Relaxed structures: Cmcm CaPtO3(110) on Ia-3 Gd2O3(110)

2 cells of CaPtO3(110) on 1 of Gd2O3(110), with [1-1-2] along [1-1-1]; the film is strained by +3.7% and +3.0% in the plane and −1.3% along its normal. The learned potential PET-MAD placed the film on the substrate, for up to three pairs of terminations. DFT then relaxed up to 6 Å on each side of the interface, with the rest of the substrate held and the rest of the film rigid, and the same atoms of each slab alone.

The strained slab of Cmcm CaPtO3(110) alone (32 Ca, 96 O and 32 Pt atoms), relaxed in r2SCAN+rVV10:
160
Lattice="9.281 0 0 -3.0936 8.7502 0 0 0 38.4" pbc="T T F"
O 6.084 3.381 7.325
O 0.098 8.062 7.317
O 0.986 3.691 7.857
O 4.29 7.862 7.915
Ca 6.376 1.211 7.986
Ca 0.108 5.91 8.263
O 4.127 5.137 8.518
O 1.148 0.964 8.673
Pt 2.987 0.337 8.821
Pt -0.076 2.567 8.926
Pt 5.982 4.388 8.905
Pt 3.109 6.802 8.957
O -1.305 4.154 9.07
O 1.915 8.559 9.088
Ca 2.823 3.522 9.296
Ca 6.101 7.935 9.365
O 7.801 1.206 9.866
O 1.633 5.535 9.899
O 5.109 2.938 9.99
O -1.111 6.992 10.055
O 3.022 0.828 10.755
O 5.955 5.277 10.821
O 0.334 2.739 10.858
O 3.409 7.12 10.882
Ca 5.435 0.628 11.122
Ca -0.852 4.997 11.158
O 3.282 4.162 11.533
O -2.879 8.56 11.536
Pt 8.363 1.504 11.818
Pt 5.249 3.687 11.838
Pt 2.17 5.866 11.828
Pt -0.896 8.019 11.796
O 7.236 3.202 12.045
O 1.075 7.569 12.051
Ca 2.136 2.408 12.491
Ca 5.218 6.821 12.473
O 7.084 0.28 12.874
O 4.531 2.049 12.907
O 0.886 4.644 12.881
O -1.655 6.448 12.905
O 2.327 0.086 13.696
O -0.236 1.878 13.691
O 5.421 4.461 13.696
O 2.858 6.253 13.691
Ca -1.391 4.135 14.045
Ca 1.703 8.51 14.045
O 2.683 3.332 14.539
O 5.776 7.707 14.539
Pt 7.767 0.678 14.764
Pt 4.675 2.865 14.765
Pt 1.58 5.053 14.764
Pt -1.512 7.24 14.765
O 6.668 2.398 14.995
O 0.481 6.773 14.995
Ca 1.453 1.599 15.486
Ca 4.546 5.974 15.486
O 3.927 1.269 15.835
O 0.302 3.852 15.837
O 7.02 5.644 15.835
O 3.396 8.227 15.837
O 8.473 1.07 16.645
O 4.849 3.653 16.65
O 2.286 5.445 16.645
O -1.338 8.028 16.65
Ca 7.319 3.327 16.999
Ca 1.131 7.702 16.999
O 2.111 2.524 17.493
O 5.205 6.899 17.493
Pt 4.103 2.057 17.719
Pt 1.008 4.244 17.718
Pt -2.084 6.432 17.719
Pt 4.102 8.62 17.718
O 6.097 1.589 17.949
O -0.09 5.965 17.949
Ca 0.881 0.79 18.44
Ca 3.975 5.166 18.44
O 3.355 0.46 18.789
O -0.269 3.044 18.791
O 6.449 4.835 18.789
O 2.825 7.419 18.791
O 7.902 0.261 19.599
O 4.278 2.844 19.604
O 1.714 4.636 19.599
O -1.909 7.219 19.604
Ca 6.747 2.519 19.953
Ca 0.56 6.894 19.953
O 1.54 1.716 20.447
O 4.633 6.091 20.447
Pt 3.532 1.249 20.674
Pt 0.437 3.436 20.672
Pt 6.626 5.624 20.674
Pt 3.53 7.811 20.672
O 5.525 0.781 20.903
O -0.662 5.156 20.903
Ca 3.403 4.357 21.394
Ca -2.784 8.732 21.394
O 8.44 2.236 21.745
O 5.877 4.027 21.743
O 2.253 6.611 21.745
O -0.31 8.402 21.743
O 3.706 2.036 22.558
O 1.143 3.828 22.553
O 6.8 6.411 22.558
O 4.237 8.203 22.553
Ca 6.175 1.71 22.907
Ca -0.012 6.085 22.907
O 0.968 0.908 23.401
O 4.062 5.283 23.401
Pt 2.96 0.44 23.628
Pt -0.135 2.628 23.626
Pt 6.054 4.816 23.628
Pt 2.959 7.003 23.626
O -1.234 4.348 23.857
O 1.86 8.723 23.857
Ca 2.832 3.549 24.348
Ca 5.925 7.924 24.348
O 7.869 1.427 24.699
O 5.306 3.219 24.697
O 1.681 5.802 24.699
O -0.882 7.594 24.697
O 3.135 1.228 25.512
O 0.571 3.02 25.507
O 6.229 5.603 25.512
O 3.665 7.395 25.507
Ca 5.535 0.89 25.915
Ca -0.652 5.265 25.915
O 0.394 0.085 26.362
O 3.488 4.46 26.362
Pt 8.579 1.815 26.571
Pt 5.467 3.979 26.561
Pt 2.391 6.19 26.571
Pt -0.721 8.354 26.561
O 7.451 3.501 26.836
O 1.264 7.876 26.836
Ca 2.276 2.694 27.324
Ca 5.37 7.069 27.324
O 7.339 0.574 27.572
O 4.704 2.385 27.648
O 1.152 4.949 27.572
O -1.483 6.761 27.648
O 2.522 0.402 28.409
O 5.615 4.777 28.409
O -0.123 2.209 28.491
O 2.97 6.585 28.491
Ca -1.373 4.237 29.008
Ca 1.72 8.612 29.008
O 2.701 3.641 29.411
O 5.795 8.016 29.411
Pt 7.651 0.982 29.491
Pt 4.707 3.398 29.536
Pt 1.464 5.357 29.491
Pt -1.481 7.773 29.536
O 6.598 2.64 29.91
O 0.411 7.015 29.91
Ca 1.201 2.178 30.427
Ca 4.295 6.553 30.427
O 0.303 4.275 30.566
O 3.397 8.65 30.566
O 1.551 0.068 31.111
O 4.645 4.443 31.111
